Relaxed surfaces of MnLiAlF6 (P321)

Miller indices refer to the conventional cell with roughly a = 8.5 Å, c = 4.7 Å. A slab's termination, or an adsorbate's site, needn't be the most stable one. Unless it was free, the lattice is the bulk crystal's, which may come from another functional.

A (11-20) slab (9 Al, 54 F, 9 Li and 9 Mn atoms, net moment 15 μB), relaxed in r2SCAN+U with the first 35 atoms held:
81
Lattice="4.6957 0 0 0 14.671 0 0 0 26.9801" pbc="T T F"
F 3.386 3.328 11.251
Li 2.348 5.19 11.294
Li 2.348 9.481 11.294
F 1.31 11.343 11.251
F 1.346 1.74 11.375
F 1.021 6.625 11.37
F 3.675 8.046 11.37
F 3.35 12.931 11.375
Li 2.348 0 11.813
Mn 0 2.684 12.741
Mn 0 11.987 12.741
F 1.31 4.296 12.928
F 3.386 10.375 12.928
F 3.675 0.783 13.018
F 3.35 5.681 13.02
F 1.346 8.99 13.02
F 1.021 13.888 13.018
Mn 0 7.336 13.154
F 1.021 1.494 14.248
F 3.35 3.395 14.241
F 1.346 11.276 14.241
F 3.675 13.177 14.248
Al 0 0 14.29
Al 2.337 4.89 14.29
Al 2.359 9.781 14.29
F 1.31 6.368 14.457
F 3.386 8.303 14.457
Li 2.348 2.145 15.529
F 1.31 4.008 15.487
F 3.386 10.663 15.487
Li 2.348 12.526 15.529
F 3.675 0.71 15.605
F 3.35 5.595 15.61
F 1.346 9.076 15.61
F 1.021 13.961 15.605
F 3.288 5.716 7.29
F 1.408 8.955 7.29
Li 2.348 7.336 7.681
Mn 4.464 4.737 8.502
Mn 0.232 9.935 8.502
F 3.451 2.936 8.707
F 1.244 11.736 8.707
F 1.333 1.479 8.822
F 0.976 6.5 8.81
F 3.72 8.171 8.811
F 3.362 13.193 8.822
Mn 0 0 9.139
F 1.325 3.895 9.841
F 3.371 10.776 9.84
Al 2.344 2.434 10.014
Al 2.351 12.237 10.014
F 3.632 5.867 10.089
Al 0 7.336 10.069
F 1.064 8.804 10.089
F 3.371 0.958 10.305
F 1.325 13.713 10.305
Li 2.349 7.336 16.13
Mn 0.046 4.796 16.959
Mn 4.65 9.876 16.959
F 3.462 3.109 17.095
F 1.236 11.562 17.094
F 1.024 6.614 17.307
F 3.672 8.058 17.307
Mn 0 0 17.455
F 1.42 1.585 17.459
F 3.277 13.087 17.458
F 1.302 3.876 18.373
F 3.395 10.797 18.374
Al 2.531 2.561 18.464
F 3.682 5.815 18.534
F 1.015 8.857 18.534
Al 2.166 12.111 18.463
F 3.49 1.109 18.743
Al 0 7.336 18.72
F 1.207 13.562 18.742
Li 2.279 5.185 19.65
Li 2.417 9.486 19.65
F 3.036 3.341 19.895
F 1.065 6.543 19.851
F 3.632 8.129 19.851
F 1.659 11.331 19.894

A (10-10) slab (6 Al, 36 F, 6 Li and 6 Mn atoms, net moment 10 μB), relaxed in r2SCAN+U:
54
Lattice="4.6957 0 0 0 8.4703 0 0 0 28.405" pbc="T T F"
F 1.383 4.46 7.091
F 1.145 7.542 7.185
F 1.828 1.484 7.377
Mn 0.175 5.788 7.764
Al 2.283 0.026 8.133
Li 2.13 3.186 8.116
F 3.292 7.037 8.245
F 3.635 0.923 8.875
F 3.69 4.276 8.943
F 1.434 8.279 9.661
F 1.013 2.915 9.782
F 0.995 5.539 9.762
Al 4.656 4.219 10.454
Mn 0.038 1.136 10.589
Li 2.265 6.666 10.636
F 3.645 2.904 11.189
F 3.631 5.484 11.267
F 3.433 8.253 11.546
F 0.974 4.259 11.979
F 1.396 1.252 12.21
F 1.363 7.138 12.318
Li 2.33 3 12.635
Al 2.403 8.454 13.015
Mn 4.672 5.751 13.176
F 3.44 1.341 13.588
F 3.303 4.284 13.89
F 3.41 7.247 13.9
F 1.394 0.049 14.512
F 1.287 3.012 14.502
F 1.259 5.577 14.814
Mn 0.026 1.516 15.227
Al 2.295 4.219 15.388
Li 2.368 7.235 15.767
F 3.333 2.902 16.085
F 3.302 5.487 16.192
F 3.723 0.023 16.423
F 1.264 4.019 16.856
F 1.066 1.249 17.136
F 1.053 7.139 17.213
Li 2.432 2.432 17.768
Mn 4.659 5.372 17.814
Al 0.041 8.454 17.949
F 3.702 1.304 18.641
F 3.684 7.15 18.62
F 3.263 4.044 18.742
F 1.007 0.041 19.46
F 1.062 5.159 19.529
F 1.405 2.802 20.157
Al 2.414 4.262 20.27
Li 2.565 7.421 20.288
Mn 4.522 1.552 20.638
F 2.869 5.72 21.027
F 3.553 3.307 21.217
F 3.313 0.225 21.312

A (11-20) slab (9 Al, 54 F, 9 Li and 9 Mn atoms, net moment 15.2 μB), relaxed in r2SCAN+U with the first 27 atoms held:
81
Lattice="4.6957 0 0 0 14.671 0 0 0 26.0577" pbc="T T F"
Mn 0 2.684 11.375
Mn 0 11.987 11.375
F 1.31 4.296 11.562
F 3.386 10.375 11.562
F 3.675 0.783 11.652
F 3.35 5.681 11.654
F 1.346 8.99 11.654
F 1.021 13.888 11.652
Mn 0 7.336 11.788
Al 0 0 12.925
F 1.021 1.494 12.883
F 3.35 3.395 12.875
Al 2.337 4.89 12.925
Al 2.359 9.781 12.925
F 1.346 11.276 12.875
F 3.675 13.177 12.883
F 1.31 6.368 13.091
F 3.386 8.303 13.091
F 1.31 4.008 14.121
F 3.386 10.663 14.121
F 3.675 0.71 14.239
Li 2.348 2.145 14.163
F 3.35 5.595 14.245
F 1.346 9.076 14.245
Li 2.348 12.526 14.163
F 1.021 13.961 14.239
Li 2.348 7.336 14.683
F 3.297 3.006 7.162
F 1.401 11.657 7.16
Mn 4.693 0.002 7.432
F 0.717 6.263 7.357
F 3.987 8.405 7.356
F 1.19 1.674 7.454
F 3.509 12.995 7.453
Mn 4.447 4.507 7.793
Mn 0.252 10.161 7.8
Al 2.368 2.368 8.604
Al 0.004 7.334 8.612
Al 2.328 12.302 8.601
F 3.391 0.917 8.708
F 1.479 3.94 8.679
F 3.383 6.047 8.675
F 1.32 8.621 8.675
F 3.218 10.729 8.678
F 1.305 13.752 8.699
F 3.616 3.318 9.615
F 1.079 11.353 9.613
F 0.874 6.469 9.928
F 3.828 8.202 9.927
F 1.478 1.773 10.026
F 3.216 12.897 10.025
Li 2.269 5.249 10.096
Li 2.43 9.418 10.097
Li 2.348 -0.001 10.648
F 3.308 3.079 15.725
Mn 4.594 4.654 15.721
Mn 0.1 10.02 15.72
F 1.389 11.599 15.724
F 1.366 1.604 15.816
F 0.935 6.484 15.785
F 3.756 8.18 15.785
F 3.337 13.067 15.815
Mn 0.001 0.001 16.106
F 1.187 3.875 17.02
F 3.544 5.937 17.02
F 1.146 8.731 17.022
F 3.505 10.793 17.022
Al 2.297 2.452 17.21
Al 4.691 7.336 17.218
Al 2.399 12.22 17.207
F 3.436 1.043 17.278
F 1.267 13.634 17.277
Li 2.272 5.159 18.212
Li 2.419 9.516 18.21
F 3.194 3.495 18.277
F 0.997 6.47 18.347
F 3.688 8.197 18.348
F 1.499 11.181 18.275
F 1.358 1.565 18.387
F 3.341 13.106 18.385
Li 2.35 -0.001 18.556

A (10-11) slab (9 Al, 54 F, 9 Li and 9 Mn atoms, net moment 15 μB), relaxed in r2SCAN+U with the first 33 atoms held:
81
Lattice="8.4703 0 0 4.2352 8.7098 0 0 0 26.1908" pbc="T T F"
Li 5.993 3.797 11.047
F 2.965 5.731 10.999
F 5.555 5.804 10.953
F 5.555 1.791 11.141
F 2.965 1.864 11.095
F 8.428 5.771 11.359
Mn 6.921 7.324 11.578
Li 1.239 1.991 12.204
F 5.431 8.572 12.334
F 8.421 8.648 12.327
Al 4.235 1.744 12.375
F 4.401 3.542 12.443
F 9.785 3.915 12.548
F 11.343 8.33 12.489
F 7.198 3.853 12.587
Mn 3.099 5.063 13.024
Al 8.47 5.063 13.024
F 9.785 6.212 13.501
F 7.198 6.273 13.462
F 2.873 1.797 13.56
F 4.401 6.585 13.606
F 8.421 1.479 13.721
F 5.431 1.554 13.715
Al 4.235 8.383 13.674
Li 9.709 8.136 13.845
Mn 6.921 2.803 14.471
F 8.428 4.356 14.69
F 5.555 8.335 14.908
F 2.965 4.395 15.05
Li 5.993 6.329 15.002
F 11.435 8.263 14.954
F 5.555 4.323 15.096
F 8.428 8.303 15.314
F 7.241 7.96 7.156
F 8.169 3.407 7.385
Mn 7.066 4.977 7.95
F 4.255 1.135 8.296
F 5.469 6.084 8.324
F 1.359 1.505 8.36
F 8.534 6.298 8.411
Li 5.513 8.269 8.351
Al 8.321 8.106 8.495
F 7.263 1.303 8.643
F 2.9 5.803 8.563
Al 8.459 2.541 8.98
Mn 3.075 2.588 9.194
F 9.782 3.73 9.38
F 4.47 4.057 9.541
F 9.708 8.01 9.545
F 7.22 3.753 9.594
F 7.013 8.128 9.648
Al 4.207 5.878 9.709
F 4.241 7.688 9.734
Li 9.842 5.656 9.883
Mn 7.006 0.346 10.584
F 8.588 1.838 10.632
Mn 2.649 1.173 15.649
F 4.183 2.468 16.283
F 4.455 6.104 16.339
F 7.132 2.145 16.393
F 1.166 2.383 16.403
Al 4.211 4.29 16.382
F 7.213 6.37 16.442
F 9.803 6.426 16.435
Li 9.751 4.448 16.497
Al 8.479 7.548 16.978
Mn 11.546 7.484 16.969
F 2.993 0.07 17.427
F 8.515 0.293 17.496
F 2.892 4.468 17.495
F 9.818 8.67 17.458
Li 5.631 1.941 17.658
F 5.442 4.062 17.668
Al 8.412 2.15 17.789
F 8.342 3.977 17.825
Mn 6.837 5.427 18.376
F 8.429 6.781 18.568
Li 5.799 8.687 18.749
F 7.031 2.013 18.845
F 1.207 1.846 18.937
F 5.624 6.869 18.967

A (11-21) slab (12 Al, 72 F, 12 Li and 12 Mn atoms, net moment 20 μB), relaxed in r2SCAN+U with the first 42 atoms held:
108
Lattice="9.6849 0 0 -1.4273 9.5791 0 0 0 26.648" pbc="T T F"
Al 7.125 0.775 11
F 2.735 2.085 11.081
F -0.647 5.388 11.186
F 5.163 8.654 11.302
Mn 7.264 4.316 11.415
Mn 3.198 7.821 11.415
F 1.352 6.767 11.628
Mn 0.922 1.069 11.722
F 8.669 0.304 11.812
Li 4.498 1.933 11.913
F 5.208 3.754 11.851
Li 1.249 4.734 11.913
F 6.198 5.991 12.304
Li 6.775 7.859 12.298
F 2.531 9.515 12.431
F 0.38 2.974 12.523
F 6.431 1.322 12.577
Al 4.553 5.282 12.566
F -0.914 7.509 12.645
F 2.946 4.505 12.858
F 3.936 6.853 13.218
F 7.799 3.848 13.43
F 1.72 0.513 13.566
F 0.36 5.073 13.821
F 3.858 1.941 13.866
Al 3.41 0.211 14.131
Al -0.284 3.416 14.145
F 6.298 8.506 14.082
F 5.012 4.726 14.225
F 1.63 8.029 14.331
F 8.867 1.716 14.447
Mn 6.902 0.883 14.56
Mn -0.144 6.957 14.56
F 3.628 9.408 14.773
Mn 3.198 3.71 14.867
F 1.261 2.945 14.957
F 7.485 6.395 14.996
Li 6.775 4.574 15.058
Li 3.525 7.375 15.058
Li 0.794 0.921 15.443
F -1.21 8.632 15.449
F 6.235 2.577 15.576
F 5.562 4.568 7.055
F 1.8 8.067 7.127
F 3.89 9.47 7.363
F 7.487 6.178 7.522
F 1.752 3.382 7.843
Al 7.037 4.521 7.895
Al 3.303 7.881 7.932
F -1.179 9.096 7.851
F 6.873 2.686 7.951
F 8.77 4.156 8.118
F 2.926 6.114 8.147
F 4.987 7.398 8.187
Mn 5.044 1.688 8.33
Mn 0.982 5.198 8.395
Li 0.532 8.977 8.423
Mn 7.025 8.01 8.512
F 2.957 1.182 8.589
Li 8.653 1.994 8.862
F 3.97 3.345 9.129
Li 4.428 5.202 9.13
F 7.721 0.313 9.338
F 0.239 6.852 9.263
Al 2.298 2.658 9.414
F 6.435 4.827 9.497
F 2.8 8.411 9.488
F 0.684 1.901 9.658
F 1.723 4.24 10.118
F 5.523 1.234 10.273
F 7.692 7.41 10.382
F 7.774 2.431 10.592
F 0.112 8.883 10.662
F 4.052 5.883 10.881
Al -0.298 7.168 11.014
F 8.708 3.963 15.704
F 2.687 5.616 15.664
Al 6.825 7.922 15.736
F 2.779 0.558 15.777
F 5.233 7.128 15.966
F 6.195 9.501 16.338
F 0.416 6.46 16.482
F 3.971 3.048 16.642
F 6.069 4.591 16.946
F 2.643 7.746 16.921
F 0.309 1.605 17.063
Al 5.682 2.839 17.336
Al 1.996 6.071 17.332
F 7.316 7.424 17.358
F 5.285 1.06 17.566
F 1.46 4.353 17.579
Mn 2.113 9.569 17.695
F 7.326 2.5 17.917
Mn 9.052 3.751 17.864
Mn 5.551 6.311 18.04
F 3.553 5.574 18.093
F 0.097 9.07 18.219
Li 7.337 0.039 18.331
Li -0.602 6.993 18.262
Li 3.142 3.544 18.411
Al 0.734 1.057 18.643
F 8.249 5.379 18.627
F 2.474 1.6 18.714
F 1.248 6.674 18.779
F 5.075 8.058 18.789
F 4.967 3.305 18.861
F 9.025 0.219 19.181
F 0.277 2.564 19.396

A (01-11) slab (9 Al, 54 F, 9 Li and 9 Mn atoms, net moment 15 μB), relaxed in r2SCAN+U with the first 31 atoms held:
81
Lattice="8.4703 0 0 -4.2352 8.7098 0 0 0 25.9664" pbc="T T F"
F 7.156 2.484 10.713
F 1.272 2.422 10.752
Mn 1.549 0.271 10.917
F 4.069 2.423 11.095
Li 2.477 3.797 11.447
F 4.069 5.172 11.8
Mn 1.549 7.324 11.978
F 1.272 5.173 12.143
F 5.598 0.678 12.212
F -1.315 5.111 12.182
F 0.05 0.398 12.433
F 3.039 0.435 12.367
Li 7.232 1.991 12.604
Al 4.235 1.732 12.756
F 2.915 2.872 13.23
F 5.506 2.944 13.183
F 0.042 3.255 13.37
Al 0 5.063 13.425
Mn 5.371 5.063 13.425
F 0.042 6.872 13.479
F 2.915 7.254 13.62
F -2.965 7.182 13.666
Al 4.235 8.394 14.093
Li -1.239 8.136 14.245
F 4.285 1.019 14.416
F 7.274 0.982 14.482
F 1.362 0.739 14.637
F -1.315 5.015 14.667
F 1.272 4.954 14.707
Mn 1.549 2.803 14.872
F 4.069 4.954 15.05
F 3.945 0.052 7.204
Li 2.803 1.456 7.754
F 3.688 3.066 8.03
F 1.179 2.646 8.08
F 1.335 6.691 8.103
Mn 1.829 4.66 8.184
F 7.071 2.56 8.261
F 4.043 6.508 8.514
F -1.214 6.629 8.455
Al -0.024 7.863 8.684
Li 2.983 8.076 8.836
F 5.56 0.337 9.134
Mn 5.25 2.533 9.27
F 2.988 0.39 9.412
F 0.064 0.716 9.385
Al -0.065 2.525 9.433
F 0.103 4.326 9.47
F 5.471 4.631 9.731
F 2.835 4.775 9.889
Li -1.257 5.622 10.01
Al 4.263 5.886 10.127
F 0.174 7.179 10.421
F -2.858 6.922 10.704
F 3.104 7.226 10.652
Li 2.461 6.319 15.255
F 4.055 7.741 15.796
Mn 5.76 1.113 15.916
F -1.251 7.77 16.13
F 5.619 3.214 16.177
F 3.068 2.869 16.314
F 1.327 7.682 16.253
Li -1.404 4.514 16.4
F 0.17 2.97 16.501
Al 4.215 4.235 16.71
F 5.447 5.5 17.123
F -0.148 5.716 17.11
F 2.806 5.312 17.161
Mn -3.009 7.546 17.247
Al -0.005 7.522 17.456
F 4.355 0.601 17.649
F 6.988 1.406 17.708
F 0.846 0.687 18.136
Al 0 2.211 18.059
Li 3.311 2.057 18.163
F 4.259 3.588 18.344
Mn 1.215 4.941 18.44
F -1.413 7.457 18.559
F 1.626 2.899 18.656
F 1.106 6.959 18.774
F -0.612 3.606 18.887

A (30-32) slab (21 Al, 126 F, 21 Li and 21 Mn atoms, net moment 35 μB), relaxed in r2SCAN+U:
189
Lattice="8.4703 0 0 0 20.3394 0 0 0 26.9826" pbc="T T F"
F 2.759 20.16 7.214
F 2.969 6.229 7.325
F 1.33 2.216 8.048
F 4.219 8.333 8.011
F 1.37 15.315 7.964
F 4.219 1.663 8.054
F 1.269 8.496 8.204
Li 1.179 0.159 8.276
F 7.354 2.033 8.327
F 3.983 11.304 8.343
F 4.148 15.61 8.359
Mn 2.495 16.872 8.384
Mn 3.155 3.364 8.515
Al 4.137 6.681 8.499
Mn 2.66 9.878 8.481
Li 1.652 13.592 8.548
Al 3.897 20.303 8.498
F 1.359 4.519 8.624
F 7.337 4.537 8.57
F 4.533 4.894 8.649
Li 1.345 6.72 8.574
F 4.006 18.529 8.637
Al 0.044 3.305 8.691
F 1.135 18.413 8.681
F 1.237 11.546 8.773
F 7.107 11.401 8.863
F 7.041 18.15 8.994
F 5.723 6.871 9.321
Li 5.361 11.859 9.348
F 5.353 0.004 9.508
F 2.688 0.297 9.708
F 0.062 13.484 9.689
F 5.596 13.907 9.687
F 3.02 6.741 9.83
F 8.379 20.249 9.761
Mn 7.025 8.477 9.929
F 2.995 13.818 9.867
Li 6.121 4.915 9.989
F 8.433 6.875 10.026
Al 8.403 11.668 9.999
Al 8.395 18.44 10.043
Al 4.268 15.085 10.055
Mn 7.331 15.059 10.147
Li 5.49 18.2 10.096
Mn 6.855 1.279 10.266
F 0.167 16.65 10.342
F 0.059 2.892 10.373
F 5.459 9.694 10.386
F 8.444 9.881 10.421
F 5.598 16.281 10.367
F 2.993 16.35 10.403
F 5.555 2.933 10.549
F 2.978 3.047 10.554
F 2.885 9.568 10.589
F 1.302 18.631 11.248
F 1.214 11.791 11.321
F 7.175 12.008 11.279
F 4.222 11.646 11.401
F 7.219 18.614 11.409
F 4.429 4.916 11.532
F 7.207 5.238 11.604
F 1.323 5.285 11.585
Al 4.253 9.879 11.698
F 4.237 18.734 11.722
Al 4.277 3.145 11.826
Li 1.299 3.365 11.775
Al 0.005 6.509 11.813
F 4.273 14.626 11.819
Li 1.732 16.681 11.785
Mn 2.655 20.198 11.756
Mn 3.097 6.493 11.941
Li 1.272 9.708 11.904
Mn 2.736 13.073 11.881
F 7.188 7.774 11.973
F 4.208 1.352 12.086
F 1.312 7.728 12.053
F 4.399 8.099 12.08
F 1.251 1.305 12.191
F 1.327 14.701 12.233
F 7.203 14.807 12.226
F 7.155 1.079 12.316
F 2.927 3.414 13.003
F 2.962 10.053 12.983
F 5.547 10.073 12.965
F 5.487 3.19 13.143
F 8.443 3.144 13.228
F 0.213 16.681 13.211
F 3.002 17.053 13.238
F 5.589 17.074 13.23
Mn 6.93 11.661 13.271
Li 5.486 15.114 13.254
F 8.439 10.116 13.4
Al 0.025 1.367 13.506
Li 5.963 8.131 13.492
Al 0.025 14.894 13.476
Al 4.301 18.301 13.491
Mn 7.376 18.301 13.491
F 8.439 6.146 13.584
Li 5.486 1.148 13.727
Mn 6.93 4.6 13.713
F 3.002 19.549 13.744
F 5.487 13.071 13.84
F 8.443 13.117 13.755
F 5.589 19.527 13.753
F 0.213 19.921 13.771
F 2.962 6.209 14.001
F 5.547 6.188 14.019
F 2.927 12.847 13.98
F 7.154 15.182 14.665
F 7.202 1.455 14.755
F 1.326 1.561 14.751
F 1.25 14.957 14.792
F 4.399 8.163 14.905
F 1.311 8.533 14.932
F 4.207 14.911 14.896
F 7.188 8.488 15.011
Mn 3.097 9.768 15.042
Mn 2.736 3.189 15.101
Li 1.272 6.554 15.079
F 4.272 1.636 15.163
Al 0.005 9.753 15.171
Li 1.298 12.897 15.207
Al 4.276 13.117 15.156
Mn 2.654 16.403 15.225
Li 1.732 19.921 15.197
Al 4.253 6.383 15.285
F 4.236 17.868 15.26
F 1.323 10.977 15.399
F 7.207 11.024 15.379
F 4.428 11.346 15.452
F 4.222 4.615 15.583
F 7.219 17.987 15.573
F 7.175 4.254 15.705
F 1.215 4.47 15.664
F 1.301 17.971 15.734
F 2.884 6.692 16.395
F 2.977 13.215 16.428
F 5.554 13.33 16.434
F 8.444 6.38 16.563
F 5.459 6.567 16.598
F 0.059 13.37 16.61
F 0.166 19.951 16.64
F 2.993 20.251 16.579
F 5.598 20.32 16.615
Mn 6.854 14.984 16.715
Mn 7.33 1.204 16.834
Al 4.268 1.176 16.927
Al 8.395 18.162 16.939
Li 5.489 18.401 16.884
Al 8.403 4.593 16.985
F 8.433 9.387 16.958
Li 6.12 11.347 16.993
F 2.994 2.443 17.115
Mn 7.025 7.785 17.054
F 3.019 9.52 17.154
F 8.379 16.352 17.221
F 5.595 2.355 17.295
F 0.062 2.777 17.295
F 2.687 15.965 17.274
F 5.352 16.258 17.475
Li 5.361 4.404 17.634
F 5.723 9.39 17.664
F 7.04 18.451 17.988
F 7.107 4.86 18.12
F 1.237 4.715 18.212
F 4.533 11.368 18.334
Al 0.043 12.957 18.291
F 4.005 18.072 18.345
F 1.134 18.189 18.301
Li 1.653 2.669 18.436
Li 1.345 9.541 18.409
F 1.359 11.743 18.359
F 7.337 11.725 18.413
Mn 2.66 6.384 18.503
Al 4.136 9.581 18.485
Mn 3.155 12.898 18.467
Al 3.896 16.298 18.484
F 4.149 0.651 18.623
F 3.983 4.958 18.641
Mn 2.495 19.729 18.599
F 7.354 14.23 18.655
Li 1.178 16.102 18.705
F 1.269 7.765 18.781
F 1.33 14.047 18.934
F 4.218 14.599 18.928
F 1.372 0.947 19.023
F 4.219 7.929 18.973
F 2.969 10.034 19.658
F 2.758 16.441 19.767
